Relaxed structures: Cmcm ScGe(010) on Fm-3m Ni(100)

2 cells of ScGe(010) on 5 of Ni(100), with [10-1] along [01-3]; the film is strained by +3.2% and −3.2% in the plane and +0.5% along its normal. The learned potential PET-MAD placed the film on the substrate, for up to three pairs of terminations. DFT then relaxed up to 6 Å on each side of the interface, with the rest of the substrate held and the rest of the film rigid, and the same atoms of each slab alone.

The interface (12 Ge, 35 Ni and 12 Sc atoms), relaxed in r2SCAN+rVV10:
59
Lattice="2.4529 4.9059 0 -4.9059 2.4529 0 0 0 38.4" pbc="T T F"
Ni 0 0 6.644
Ni -2.453 2.453 6.644
Ni 0 2.453 6.644
Ni -2.453 4.906 6.644
Ni 0 4.906 6.644
Ni -1.226 1.226 8.378
Ni -3.679 3.679 8.378
Ni -1.226 3.679 8.378
Ni 1.227 3.679 8.378
Ni -1.226 6.132 8.378
Ni 0 0 10.113
Ni -2.453 2.453 10.113
Ni 0 2.453 10.113
Ni -2.453 4.906 10.113
Ni 0 4.906 10.113
Ni -1.226 1.226 11.847
Ni -3.679 3.679 11.847
Ni -1.226 3.679 11.847
Ni 1.227 3.679 11.847
Ni -1.226 6.132 11.847
Ni -2.45 2.451 13.578
Ni 0 2.457 13.575
Ni -2.45 4.904 13.579
Ni 0.003 4.908 13.584
Ni -2.452 7.356 13.568
Ni -1.233 1.225 15.317
Ni -3.691 3.675 15.255
Ni -1.195 3.673 15.316
Ni 1.228 3.711 15.305
Ni -1.216 6.115 15.31
Ni -2.445 4.886 16.937
Ni -0.009 0.013 17.011
Ni -2.453 2.432 16.988
Ni 0.053 2.472 17.025
Ni -0.002 4.91 17.238
Ge -3.571 3.619 18.706
Sc -1.216 2.083 19.133
Sc -2.157 5.955 19.12
Ge 0.154 4.507 19.612
Ge 0.792 2.657 21.284
Ge -2.896 1.483 21.36
Sc -1.666 3.918 21.803
Sc 2.005 5.128 21.82
Sc -2.884 1.446 24.08
Sc 0.796 2.672 24.08
Ge -0.432 0.221 24.569
Ge -1.659 3.9 24.569
Ge -1.046 2.059 26.381
Ge -2.273 5.738 26.381
Sc -3.499 3.285 26.868
Sc 0.181 4.511 26.868
Sc -1.041 2.057 29.13
Sc -2.268 5.737 29.13
Ge -3.497 3.285 29.601
Ge 0.182 4.512 29.601
Ge -2.881 1.445 31.52
Ge 0.799 2.671 31.52
Sc -0.429 0.218 31.764
Sc -1.656 3.898 31.764

The strained slab of Cmcm ScGe(010) alone (12 Ge and 12 Sc atoms), relaxed in r2SCAN+rVV10:
24
Lattice="2.4529 4.9059 0 -4.9059 2.4529 0 0 0 25.6" pbc="T T F"
Sc -1.034 2.063 6.478
Sc -2.261 5.742 6.478
Ge -3.487 3.29 6.71
Ge 0.193 4.516 6.71
Ge -2.874 1.448 8.675
Ge 0.806 2.675 8.675
Sc -0.421 0.221 9.13
Sc -1.647 3.901 9.13
Sc -2.874 1.444 11.408
Sc 0.806 2.671 11.408
Ge -0.422 0.22 11.897
Ge -1.649 3.899 11.897
Ge -1.036 2.057 13.709
Ge -2.263 5.737 13.709
Sc -3.489 3.283 14.196
Sc 0.19 4.51 14.196
Sc -1.031 2.056 16.458
Sc -2.258 5.735 16.458
Ge -3.487 3.284 16.929
Ge 0.192 4.511 16.929
Ge -2.871 1.443 18.848
Ge 0.808 2.67 18.848
Sc -0.42 0.217 19.092
Sc -1.646 3.897 19.092
